Relaxed surfaces of Cd4Ta2O9 (Cc)

Miller indices refer to the conventional cell with roughly a = 10.2 Å, b = 5.5 Å, c = 13.7 Å, beta = 92.8°. A slab's termination, or an adsorbate's site, needn't be the most stable one. Unless it was free, the lattice is the bulk crystal's, which may come from another functional.

A (100) slab (24 Cd, 54 O and 12 Ta atoms), relaxed in r2SCAN with the first 36 atoms held:
90
Lattice="5.5333 0 0 0 13.7822 0 0 0 29.4797" pbc="T T F"
Cd 2.656 3.455 11.762
Cd 2.877 10.346 11.762
O 3.935 1.721 12.024
O 1.598 8.612 12.024
O 0.806 0.606 12.453
O 4.727 7.497 12.453
O 2.099 5.292 13.119
O 3.434 12.183 13.119
Ta 5.434 2.174 13.24
Ta 0.1 9.065 13.24
Cd 5.502 5.749 13.537
Cd 0.031 12.64 13.537
O 4.402 3.794 13.804
O 1.132 10.685 13.804
O 1.626 2.834 14.039
O 3.908 9.725 14.039
O 4.811 1.137 14.678
O 0.722 8.028 14.678
Ta 2.706 4.561 14.854
Ta 2.827 11.452 14.854
O 3.784 6.088 15.231
O 1.749 12.979 15.231
Cd 2.662 1.229 15.257
Cd 2.871 8.12 15.257
O 1.115 5.12 15.703
O 4.418 12.011 15.703
O 3.259 3.399 16.381
O 2.275 10.29 16.381
Cd 5.513 0.049 16.638
Cd 0.021 6.94 16.638
Cd 5.423 3.604 16.765
Cd 0.111 10.495 16.765
O 1.168 1.87 17.027
O 4.365 8.761 17.027
O 3.573 0.755 17.456
O 1.961 7.646 17.456
O 2.947 0.99 7.147
O 2.587 7.881 7.147
O 4.566 5.148 8.248
Cd 2.57 5.892 8.174
O 0.968 12.04 8.248
Cd 2.964 12.783 8.174
Ta 2.799 2.201 8.494
O 1.648 3.717 8.484
Ta 2.735 9.092 8.494
O 3.886 10.608 8.484
O 4.53 2.611 9.124
O 1.003 9.502 9.124
Ta 5.427 4.464 9.723
Ta 0.106 11.355 9.723
O 2.087 1.094 9.776
O 3.446 7.985 9.776
O 1.129 5.967 9.987
O 4.404 12.858 9.987
Cd 5.482 1.01 10.346
Cd 0.051 7.901 10.346
O 4.067 4.976 10.91
O 1.466 11.867 10.91
O 0.549 3.217 11.349
O 4.984 10.108 11.349
Cd 2.772 6.744 11.596
Cd 2.762 13.635 11.596
O 4.812 5.427 18.105
Cd 2.675 5.719 18.114
O 0.721 12.318 18.105
Cd 2.859 12.61 18.114
Ta 2.624 2.287 18.257
Ta 2.91 9.179 18.257
O 1.551 3.965 18.704
O 3.983 10.856 18.704
O 4.254 3.01 19.136
O 1.28 9.901 19.136
O 1.933 1.359 19.738
O 3.6 8.25 19.738
Ta 5.439 4.751 19.892
Ta 0.095 11.642 19.892
O 0.872 6.314 20.204
O 4.661 13.205 20.204
Cd 5.391 1.539 20.569
Cd 0.142 8.43 20.569
O 3.824 5.154 20.89
O 1.709 12.045 20.89
O 0.645 3.597 21.219
O 4.889 10.488 21.219
Cd 2.753 3.254 21.414
Cd 2.727 6.845 21.422
Cd 2.78 10.145 21.414
Cd 2.806 13.736 21.422
O 3.828 1.597 22.122
O 1.706 8.488 22.122

A (010) slab (32 Cd, 72 O and 16 Ta atoms), relaxed in r2SCAN with the first 50 atoms held:
120
Lattice="10.0101 0 0 -0.4111 13.7761 0 0 0 26.503" pbc="T T F"
O 0.756 6.161 11.062
O 2.791 12.585 11.146
O 6.362 8.385 11.201
O 9.771 3.486 11.376
Cd 1.787 7.941 11.837
Ta 8.074 9.168 11.808
Cd 4.95 10.181 11.757
Ta 1.384 11.506 11.769
Cd 8.378 12.51 11.763
Cd 4.717 13.731 11.848
Cd 1.993 1.053 11.9
Ta 8.279 2.28 11.929
Cd 4.922 6.843 11.889
Cd 5.156 3.293 11.979
Ta 1.59 4.618 11.968
Cd 8.583 5.622 11.973
O 9.565 10.374 12.36
O 6.567 1.497 12.535
O 2.997 5.697 12.59
O 0.551 13.049 12.674
O 8.496 7.653 12.886
O 2.202 3.014 13
O 7.414 3.981 13.009
O 3.934 8.634 12.983
O 5.16 11.922 13.037
O 9.145 1.746 13.52
O 0.361 5.034 13.466
O 7.002 9.903 13.503
O 2.203 10.869 13.494
O 3.697 0.765 13.617
O 5.761 6.161 13.829
O 7.796 12.585 13.913
O 1.357 8.385 13.968
O 4.766 3.486 14.143
Cd -0.055 10.181 14.524
Ta 6.389 11.506 14.535
Cd 3.372 12.51 14.53
Cd 6.792 7.941 14.603
Ta 3.069 9.168 14.574
Cd -0.288 13.731 14.614
Cd 6.998 1.053 14.666
Ta 3.274 2.28 14.695
Cd 0.151 3.293 14.746
Ta 6.595 4.618 14.734
Cd 3.578 5.622 14.74
Cd -0.083 6.843 14.656
O 4.56 10.374 15.127
O 1.562 1.497 15.302
O 8.002 5.697 15.357
O 5.556 13.049 15.441
O 5.395 11.957 7.662
O 6.62 3.261 7.866
O 4.145 8.099 7.884
O 3.706 3.841 8.14
O 7.517 10.058 8.209
O 8.102 12.863 8.197
O 4.032 0.92 8.334
O 6.315 6.229 8.32
O 1.259 8.733 8.414
Cd 4.105 5.886 8.639
O 1.288 1.801 8.713
Cd 6.302 1.33 8.812
Cd 6.318 8.37 8.761
Ta 6.776 11.758 8.826
Cd 9.617 10.208 8.974
Cd 3.792 12.577 9.042
Ta 3.11 2.39 9.083
Ta 6.879 4.585 9.105
O 8.744 5.188 9.142
Ta 3.05 8.907 9.148
Cd 0.122 0.044 9.159
Cd 0.065 3.502 9.246
Cd 0.046 7.003 9.179
O 4.237 10.335 9.578
O 5.862 13.265 9.972
O 0.262 11.931 10.133
O 2.145 3.862 10.275
O 3.339 7.417 10.261
O 8.965 8.524 10.277
O 7.295 3.03 10.357
O 5.543 4.979 10.53
O 3.849 1.876 10.809
O 1.955 9.876 10.832
O 7.251 10.918 10.753
O 8.989 0.811 10.925
O 3.778 7.699 15.578
O 7.165 2.988 15.671
O 8.649 8.764 15.694
O 2.451 4.03 15.751
O 0.332 11.867 15.973
O 2.085 9.918 16.146
O 8.55 0.529 16.242
O 4.166 1.636 16.226
O 6.945 10.75 16.228
O 5.473 5.043 16.37
O 1.063 6.377 16.531
O 9.447 3.447 16.925
Cd 5.256 0.115 17.324
Cd 4.921 6.932 17.344
Cd 4.864 10.391 17.257
Ta 8.26 2.019 17.355
Ta 7.91 9.278 17.421
Ta 1.669 11.473 17.399
O 3.534 12.076 17.362
Cd 4.817 3.32 17.529
Cd 9.002 5.689 17.461
Cd 1.518 1.482 17.742
Ta 1.976 4.87 17.677
Cd 1.091 8.218 17.691
O 6.087 8.689 17.79
Cd 8.905 12.774 17.864
O 6.47 1.845 18.089
O 8.832 7.808 18.169
O 1.104 13.117 18.183
O 2.718 3.17 18.294
O 3.303 5.975 18.306
O 8.505 10.729 18.363
O 9.356 1.211 18.619
O 1.41 10.149 18.637
O 0.595 5.069 18.841

A (10-1) slab (24 Cd, 54 O and 12 Ta atoms), relaxed in r2SCAN with the first 34 atoms held:
90
Lattice="5.5333 0 0 0 16.7905 0 0 0 26.8574" pbc="T T F"
Cd 2.871 7.271 11.194
Cd 5.429 15.666 11.194
O 1.635 1.802 11.556
Cd 0.021 5.501 11.6
O 1.132 10.197 11.556
Cd 2.746 13.896 11.6
O 4.866 3.412 11.899
O 3.434 11.808 11.899
Cd 2.735 3.531 12.506
Cd 0.031 11.926 12.506
O 1.961 5.581 12.677
O 0.806 13.976 12.677
Ta 5.473 1.791 12.856
Ta 2.827 10.187 12.856
O 4.365 6.731 12.998
O 3.935 15.127 12.998
O 2.275 8.344 13.39
O 0.492 16.739 13.39
Cd 0.111 8.28 13.821
Cd 2.656 16.675 13.821
O 3.882 1.735 13.871
O 4.418 10.13 13.871
O 1.018 2.793 14.069
O 1.749 11.188 14.069
Ta 2.866 6.37 14.244
Ta 5.434 14.766 14.244
O 3.489 4.681 14.781
O 4.811 13.076 14.781
Cd 0.105 4.409 15.301
O 1.141 6.424 15.279
Cd 2.662 12.805 15.301
O 1.626 14.82 15.279
O 3.898 7.336 15.663
O 4.402 15.731 15.663
O 4.403 4.417 7.71
O 2.141 6.044 7.697
O 3.897 12.813 7.71
O 0.626 14.44 7.697
Cd 2.753 8.037 7.984
Cd 0.013 16.432 7.984
Cd 0.055 6.153 8.368
Cd 2.712 14.548 8.368
O 4.776 8.226 8.594
O 3.524 16.621 8.594
Ta 2.934 4.629 8.841
Ta 5.366 13.024 8.841
O 1.097 1.161 8.898
O 1.67 9.556 8.898
O 3.191 2.738 9.436
O 5.109 11.133 9.436
Cd 5.42 2.791 9.644
Cd 2.88 11.186 9.644
O 1.126 4.561 9.706
O 1.64 12.956 9.706
Ta 2.663 0.843 10.048
Ta 0.103 9.238 10.048
O 3.802 5.642 10.131
O 4.498 14.037 10.131
O 0.767 7.558 10.71
O 2 15.953 10.71
O 4.377 0.868 11.207
O 3.923 9.263 11.207
Cd 2.733 2.636 15.581
Cd 0.034 11.031 15.581
O 2.061 0.577 16.122
O 0.706 8.972 16.122
Cd 5.498 0.434 16.84
O 4.659 2.465 16.841
Cd 2.802 8.829 16.84
O 3.641 10.86 16.841
Ta 0.092 7.32 16.975
Ta 2.675 15.715 16.975
O 1.549 3.847 17.114
O 1.217 12.242 17.114
O 5.04 5.447 17.522
O 3.26 13.842 17.522
Cd 2.859 5.397 17.984
O 1.667 7.142 17.993
Cd 5.44 13.792 17.984
O 1.099 15.537 17.993
Ta 5.442 3.48 18.19
O 4.623 8.338 18.237
Ta 2.858 11.875 18.19
O 3.677 16.733 18.237
Cd 2.83 1.785 18.93
Cd 5.47 10.18 18.93
O 3.823 3.74 19.197
O 4.477 12.135 19.197
O 0.8 2.299 19.288
O 1.966 10.694 19.288

A (310) slab (32 Cd, 72 O and 16 Ta atoms), relaxed in r2SCAN with the first 48 atoms held:
120
Lattice="9.6923 0 0 -0.2123 13.7806 0 0 0 26.9501" pbc="T T F"
O 2.565 0.843 11.934
O 6.702 13.132 11.924
O 0.051 4.058 12.028
O 5.925 5.113 11.966
O 3.23 8.713 12.011
Ta 1.421 9.245 12.106
O 9.108 9.98 12.082
Ta 7.908 11.582 12.131
Cd 4.82 0.025 12.225
Ta 1.424 2.353 12.168
Ta 7.843 4.69 12.234
Cd 4.678 6.915 12.246
Cd 4.805 10.254 12.288
Cd 4.722 3.36 12.402
Cd 8.057 8.009 12.42
Cd 1.616 12.58 12.428
Cd 8.11 1.118 12.453
Cd 1.543 5.687 12.536
O 0.716 7.706 12.985
O 9.168 12.639 13.042
O 2.667 3.533 13.19
O 6.01 8.435 13.163
O 3.818 11.972 13.172
O 7.276 3.06 13.25
O 0.508 1.779 13.716
O 1.718 10.411 13.698
O 6.853 10.906 13.706
O 8.037 5.73 13.787
O 4.974 1.527 13.852
O 3.45 6.19 13.949
O 7.519 0.77 14.791
O 1.187 5.04 14.823
O 1.963 13.059 14.781
O 5.005 3.985 14.884
O 8.184 8.64 14.868
O 4.369 9.907 14.938
Ta 6.378 2.28 15.024
Ta 6.375 9.172 14.962
Ta 3.169 11.509 14.987
Ta 3.105 4.617 15.09
Cd -0.06 6.842 15.103
Cd 0.067 10.181 15.144
Cd -0.131 13.733 15.082
Cd 3.371 1.045 15.309
Cd -0.017 3.287 15.259
Cd 3.319 7.936 15.277
Cd 6.57 12.507 15.284
Cd 6.496 5.614 15.393
O 4.851 1.686 8.134
O 6.489 10.879 8.142
O 1.792 10.618 8.154
O 3.223 6.322 8.282
O 0.936 5.142 9.026
O 7.454 1.01 9.077
O 8.039 8.683 9.092
Cd -0.112 10.278 9.216
O 1.652 13.213 9.157
Ta 6.066 2.335 9.327
O 4.688 4.086 9.284
Cd 3.163 8.236 9.293
Ta 6.319 9.511 9.346
Cd 6.3 12.741 9.337
Ta 2.911 4.922 9.418
Cd 9.512 6.966 9.448
Ta 2.771 11.56 9.412
Cd 9.519 0.044 9.471
Cd 3.205 1.128 9.511
O 4.217 10.179 9.48
O 5.435 7.771 9.581
Cd 9.519 3.458 9.671
Cd 6.151 5.76 9.678
O 7.365 3.833 9.766
O 4.193 12.88 9.867
O 1.111 8.542 10.244
O 8.495 11.954 10.221
O 2.202 3.073 10.264
O 9.659 1.628 10.967
O 5.388 1.824 10.962
O 3.092 5.831 11.009
O 8.172 6.235 11.038
O 6.582 10.315 11.018
O 1.889 10.997 10.979
O 5.674 7.605 15.795
O 7.575 3.523 15.943
O 2.583 2.961 16.003
O 4.432 12.521 15.972
O 1.324 8.365 16.07
O 8.698 11.872 16.062
O 2.04 10.837 16.423
O 6.59 10.346 16.484
O 5.424 1.765 16.587
O 0.345 1.43 16.675
O 3.286 5.638 16.668
O 8.378 6.097 16.751
O 0.276 3.872 17.747
O 3.658 8.54 17.658
O 2.925 0.59 17.835
O 6.095 5.15 17.814
Cd 4.877 6.829 17.793
Ta 1.745 9.19 17.829
O 6.844 13.06 17.757
Cd 4.835 13.736 17.819
Ta 8.04 11.329 17.908
Ta 1.626 2.164 17.993
Ta 8.086 4.519 18.046
O 9.425 9.745 17.97
Cd 4.935 3.357 18.071
Cd 4.856 10.284 18.222
Cd 1.749 5.443 18.314
Cd 1.61 12.475 18.252
Cd 8.439 0.941 18.399
Cd 8.786 7.587 18.384
O 7.338 2.886 18.682
O 2.871 3.489 18.728
O 1.338 7.559 18.749
O 9.236 12.44 18.808
O 2.58 10.582 18.893
O 6.775 10.577 19.07
O 0.693 1.539 19.389
O 8.439 5.668 19.426
